Relaxed structures from a DFT study of HfBr4 adsorbed on bare Co(0001)

They can include metastable forms and reference structures, such as a clean host or a free molecule. Learned potentials proposed many of the starting structures, and made any amorphous part.

A slab (4 Br, 64 Co and 1 Hf atoms, net moment 115.2 μB), relaxed in r2SCAN+rVV10 with the first 32 atoms held:
69
Lattice="9.8533 0 0 -4.9267 8.5332 0 0 0 27" pbc="T T F"
Co 0 1.422 5
Co 2.463 1.422 5
Co 4.927 1.422 5
Co 7.39 1.422 5
Co -1.232 3.555 5
Co 1.232 3.555 5
Co 3.695 3.555 5
Co 6.158 3.555 5
Co -2.463 5.689 5
Co 0 5.689 5
Co 2.463 5.689 5
Co 4.927 5.689 5
Co -3.695 7.822 5
Co -1.232 7.822 5
Co 1.232 7.822 5
Co 3.695 7.822 5
Co 1.232 0.711 7.001
Co 3.695 0.711 7.001
Co 6.158 0.711 7.001
Co 8.622 0.711 7.001
Co 0 2.844 7.001
Co 2.463 2.844 7.001
Co 4.927 2.844 7.001
Co 7.39 2.844 7.001
Co -1.232 4.978 7.001
Co 1.232 4.978 7.001
Co 3.695 4.978 7.001
Co 6.158 4.978 7.001
Co -2.463 7.111 7.001
Co 0 7.111 7.001
Co 2.463 7.111 7.001
Co 4.927 7.111 7.001
Co -0.085 1.482 9.022
Co 2.456 1.463 9.024
Co 6.113 3.576 9.045
Co -3.725 7.79 9.019
Co 4.891 1.439 9.076
Co 7.345 1.44 9.069
Co -1.266 3.585 9.087
Co 1.187 3.555 9.087
Co 3.652 3.586 9.076
Co -2.495 5.713 9.088
Co -0.044 5.711 9.051
Co 2.415 5.717 9.055
Co 4.879 5.71 9.07
Co 1.192 7.836 9.056
Co -1.296 7.853 9.088
Co 3.665 7.851 9.098
Co 1.175 0.718 10.78
Co 3.662 0.742 11.038
Co 6.126 0.72 10.966
Co 8.584 0.736 11.042
Co 2.441 2.856 11.034
Co 4.897 2.865 11.003
Co 7.349 2.864 10.971
Co -1.255 5.002 10.981
Co 1.201 4.988 10.965
Co 3.654 5.004 10.967
Co 6.122 4.989 10.971
Co -0.041 7.136 10.964
Co 2.414 7.121 11.019
Co 4.897 7.125 11.04
Co -0.037 2.854 11.113
Co -2.506 7.133 11.113
Hf 1.211 0.738 13.074
Br 3.773 7.916 13.306
Br 3.525 2.062 13.367
Br -0.085 2.91 13.744
Br -2.502 7.052 13.744

A slab (4 Br, 64 Co and 1 Hf atoms, net moment 115.2 μB), relaxed in r2SCAN+rVV10 with the first 32 atoms held:
69
Lattice="9.8533 0 0 -4.9267 8.5332 0 0 0 27" pbc="T T F"
Co 0 1.422 5
Co 2.463 1.422 5
Co 4.927 1.422 5
Co 7.39 1.422 5
Co -1.232 3.555 5
Co 1.232 3.555 5
Co 3.695 3.555 5
Co 6.158 3.555 5
Co -2.463 5.689 5
Co 0 5.689 5
Co 2.463 5.689 5
Co 4.927 5.689 5
Co -3.695 7.822 5
Co -1.232 7.822 5
Co 1.232 7.822 5
Co 3.695 7.822 5
Co 1.232 0.711 7.001
Co 3.695 0.711 7.001
Co 6.158 0.711 7.001
Co 8.622 0.711 7.001
Co 0 2.844 7.001
Co 2.463 2.844 7.001
Co 4.927 2.844 7.001
Co 7.39 2.844 7.001
Co -1.232 4.978 7.001
Co 1.232 4.978 7.001
Co 3.695 4.978 7.001
Co 6.158 4.978 7.001
Co -2.463 7.111 7.001
Co 0 7.111 7.001
Co 2.463 7.111 7.001
Co 4.927 7.111 7.001
Co -0.028 1.389 9.019
Co -1.315 3.615 9.023
Co 1.226 3.595 9.023
Co 4.883 5.708 9.044
Co 4.889 1.436 9.056
Co 2.401 1.452 9.088
Co 7.361 1.451 9.099
Co 3.662 3.572 9.078
Co 6.115 3.573 9.07
Co -2.496 5.718 9.086
Co -0.043 5.687 9.087
Co 2.422 5.719 9.077
Co -3.724 7.846 9.088
Co -1.274 7.843 9.051
Co 1.186 7.849 9.056
Co 3.649 7.843 9.07
Co -0.054 2.851 10.78
Co 3.657 0.735 10.964
Co 6.112 0.721 11.019
Co 8.594 0.725 11.041
Co 2.432 2.874 11.038
Co 4.897 2.853 10.966
Co 7.355 2.868 11.044
Co 1.211 4.988 11.031
Co 3.667 4.998 11.006
Co 6.119 4.996 10.97
Co -2.486 7.134 10.98
Co -0.029 7.121 10.965
Co 2.424 7.137 10.967
Co 4.892 7.121 10.97
Co 1.191 0.732 11.114
Co -1.266 4.986 11.114
Hf -0.008 2.864 13.073
Br 7.476 1.512 13.307
Br 2.309 4.186 13.362
Br 1.206 0.643 13.74
Br -1.296 5.037 13.751

A slab (4 Br, 64 Co and 1 Hf atoms, net moment 115.2 μB), relaxed in r2SCAN+rVV10 with the first 32 atoms held:
69
Lattice="9.8533 0 0 -4.9267 8.5332 0 0 0 27" pbc="T T F"
Co 0 1.422 5
Co 2.463 1.422 5
Co 4.927 1.422 5
Co 7.39 1.422 5
Co -1.232 3.555 5
Co 1.232 3.555 5
Co 3.695 3.555 5
Co 6.158 3.555 5
Co -2.463 5.689 5
Co 0 5.689 5
Co 2.463 5.689 5
Co 4.927 5.689 5
Co -3.695 7.822 5
Co -1.232 7.822 5
Co 1.232 7.822 5
Co 3.695 7.822 5
Co 1.232 0.711 7.001
Co 3.695 0.711 7.001
Co 6.158 0.711 7.001
Co 8.622 0.711 7.001
Co 0 2.844 7.001
Co 2.463 2.844 7.001
Co 4.927 2.844 7.001
Co 7.39 2.844 7.001
Co -1.232 4.978 7.001
Co 1.232 4.978 7.001
Co 3.695 4.978 7.001
Co 6.158 4.978 7.001
Co -2.463 7.111 7.001
Co 0 7.111 7.001
Co 2.463 7.111 7.001
Co 4.927 7.111 7.001
Co 4.887 1.451 9.045
Co 4.889 5.675 9.024
Co -3.681 7.863 9.019
Co 3.601 7.865 9.022
Co -0.039 1.433 9.097
Co 2.422 1.452 9.07
Co 7.353 1.451 9.07
Co -1.263 3.582 9.056
Co 1.184 3.583 9.055
Co 3.648 3.577 9.076
Co 6.128 3.577 9.077
Co -2.52 5.728 9.088
Co -0.04 5.715 9.051
Co 2.443 5.727 9.087
Co -1.267 7.836 9.088
Co 1.19 7.837 9.087
Co 4.893 7.156 10.78
Co 1.205 0.729 11.04
Co 3.668 0.737 10.97
Co 6.121 0.737 10.971
Co 8.582 0.73 11.042
Co -0.032 2.881 11.017
Co 2.421 2.867 10.967
Co 4.894 2.86 11.004
Co 7.368 2.867 10.966
Co -1.273 5 10.963
Co 1.208 4.999 10.965
Co 3.675 4.991 11.033
Co 6.116 4.991 11.038
Co -0.033 7.119 10.98
Co -2.503 7.136 11.112
Co 2.437 7.138 11.113
Hf 4.898 7.112 13.075
Br -0.037 1.304 13.308
Br 4.911 4.445 13.364
Br 2.369 7.145 13.746
Br -2.425 7.168 13.741

A slab (4 Br, 64 Co and 1 Hf atoms, net moment 102.9 μB), relaxed in rev-vdW-DF2 with the first 32 atoms held:
69
Lattice="9.8918 0 0 -4.9459 8.5665 0 0 0 27.1053" pbc="T T F"
Co 0 1.428 5.019
Co 2.473 1.428 5.019
Co 4.946 1.428 5.019
Co 7.419 1.428 5.019
Co -1.237 3.569 5.019
Co 1.237 3.569 5.019
Co 3.709 3.569 5.019
Co 6.182 3.569 5.019
Co -2.473 5.711 5.019
Co 0 5.711 5.019
Co 2.473 5.711 5.019
Co 4.946 5.711 5.019
Co -3.709 7.853 5.019
Co -1.237 7.853 5.019
Co 1.237 7.853 5.019
Co 3.709 7.853 5.019
Co 1.237 0.714 7.028
Co 3.709 0.714 7.028
Co 6.182 0.714 7.028
Co 8.656 0.714 7.028
Co 0 2.855 7.028
Co 2.473 2.855 7.028
Co 4.946 2.855 7.028
Co 7.419 2.855 7.028
Co -1.237 4.997 7.028
Co 1.237 4.997 7.028
Co 3.709 4.997 7.028
Co 6.182 4.997 7.028
Co -2.473 7.139 7.028
Co 0 7.139 7.028
Co 2.473 7.139 7.028
Co 4.946 7.139 7.028
Co 0.013 1.373 9.031
Co -1.27 3.598 9.03
Co 1.272 3.585 9.021
Co 2.461 1.428 9.091
Co 4.95 1.419 9.067
Co 7.432 1.429 9.077
Co 3.717 3.562 9.072
Co 6.186 3.563 9.072
Co -2.461 5.711 9.084
Co 0 5.691 9.092
Co 2.476 5.712 9.072
Co 4.948 5.706 9.068
Co -1.233 7.847 9.063
Co 3.711 7.848 9.071
Co -3.7 7.854 9.084
Co 1.235 7.851 9.068
Co -0.006 2.847 10.803
Co 3.718 0.71 10.998
Co 6.175 0.707 11.02
Co 8.652 0.707 11.045
Co 4.946 2.85 10.988
Co 7.415 2.849 11.043
Co 2.478 2.858 11.039
Co 1.244 4.995 11.041
Co 3.725 5.001 11.019
Co 6.18 4.997 10.998
Co -2.466 7.139 11
Co 0.003 7.141 11
Co 2.471 7.135 10.987
Co 4.949 7.133 11
Co 1.238 0.707 11.113
Co -1.238 4.997 11.114
Hf 0.01 2.86 13.08
Br 7.562 1.505 13.35
Br 2.333 4.207 13.358
Br 1.282 0.635 13.697
Br -1.293 5.069 13.695

A slab (4 Br, 64 Co and 1 Hf atoms, net moment 105.1 μB), relaxed in vdW-DF2 with the first 32 atoms held:
69
Lattice="10.2031 0 0 -5.1016 8.8362 0 0 0 27.9585" pbc="T T F"
Co 0 1.472 5.178
Co 2.55 1.472 5.178
Co 5.102 1.472 5.178
Co 7.652 1.472 5.178
Co -1.276 3.681 5.178
Co 1.276 3.681 5.178
Co 3.826 3.681 5.178
Co 6.377 3.681 5.178
Co -2.55 5.891 5.178
Co 0 5.891 5.178
Co 2.55 5.891 5.178
Co 5.102 5.891 5.178
Co -3.826 8.1 5.178
Co -1.276 8.1 5.178
Co 1.276 8.1 5.178
Co 3.826 8.1 5.178
Co 1.276 0.736 7.249
Co 3.826 0.736 7.249
Co 6.377 0.736 7.249
Co 8.928 0.736 7.249
Co 0 2.945 7.249
Co 2.55 2.945 7.249
Co 5.102 2.945 7.249
Co 7.652 2.945 7.249
Co -1.276 5.155 7.249
Co 1.276 5.155 7.249
Co 3.826 5.155 7.249
Co 6.377 5.155 7.249
Co -2.55 7.363 7.249
Co 0 7.363 7.249
Co 2.55 7.363 7.249
Co 5.102 7.363 7.249
Co 0.022 1.439 9.33
Co -1.298 3.697 9.348
Co 1.312 3.678 9.327
Co 2.562 5.892 9.347
Co 5.112 5.884 9.347
Co -1.268 8.097 9.35
Co 3.831 8.09 9.349
Co 2.542 1.477 9.392
Co 5.108 1.466 9.351
Co 7.665 1.482 9.36
Co 3.833 3.668 9.367
Co 6.39 3.671 9.371
Co -2.533 5.885 9.374
Co -0.002 5.874 9.365
Co -3.812 8.102 9.37
Co 1.28 8.097 9.35
Co 0.004 2.941 11.233
Co 3.835 0.732 11.34
Co 6.376 0.724 11.344
Co 8.924 0.724 11.325
Co 5.104 2.938 11.335
Co 1.287 5.16 11.322
Co 3.844 5.161 11.345
Co 6.38 5.152 11.341
Co 5.105 7.346 11.344
Co -2.541 7.365 11.337
Co 0.01 7.37 11.341
Co 2.554 7.359 11.334
Co 1.266 0.72 11.446
Co 7.651 2.927 11.428
Co 2.561 2.964 11.432
Co -1.26 5.163 11.448
Hf 0.03 2.924 13.637
Br 7.688 2.132 14.119
Br 2.565 3.707 14.137
Br 0.845 0.41 14.173
Br -0.805 5.43 14.181

The free adsorbate (4 Br and 1 Hf atoms), relaxed in rev-vdW-DF2:
5
pbc="F F F"
Hf 0 0 0
Br -1.627 -1.121 -1.459
Br 2.189 0.062 -1.111
Br -0.752 2.293 0.455
Br 0.19 -1.234 2.115

The free adsorbate (4 Br and 1 Hf atoms), relaxed in vdW-DF2:
5
pbc="F F F"
Hf 0 0 0
Br -1.658 -1.142 -1.486
Br 2.231 0.063 -1.132
Br -0.767 2.337 0.463
Br 0.194 -1.258 2.155
